Relaxed crystal structures

BiSb3Se6 (Pmn21), relaxed in r2SCAN+rVV10:
{"group": "Pmn2_1", "cell": {"a": 4.028, "b": 11.967, "c": 11.567}, "sites": [["Bi", "2a", 0, 0.2658, 0.168], ["Sb", "2a", 0, 0.6022, 0.957], ["Sb", "2a", 0, 0.7738, 0.331], ["Sb", "2a", 0, 0.1049, 0.542], ["Se", "2a", 0, 0.6261, 0.5476], ["Se", "2a", 0, 0.4598, 0.3037], ["Se", "2a", 0, 0.8033, 0.8704], ["Se", "2a", 0, 0.1195, 0.9399], ["Se", "2a", 0, 0.9603, 0.1938], ["Se", "2a", 0, 0.3042, 0.6289]]}
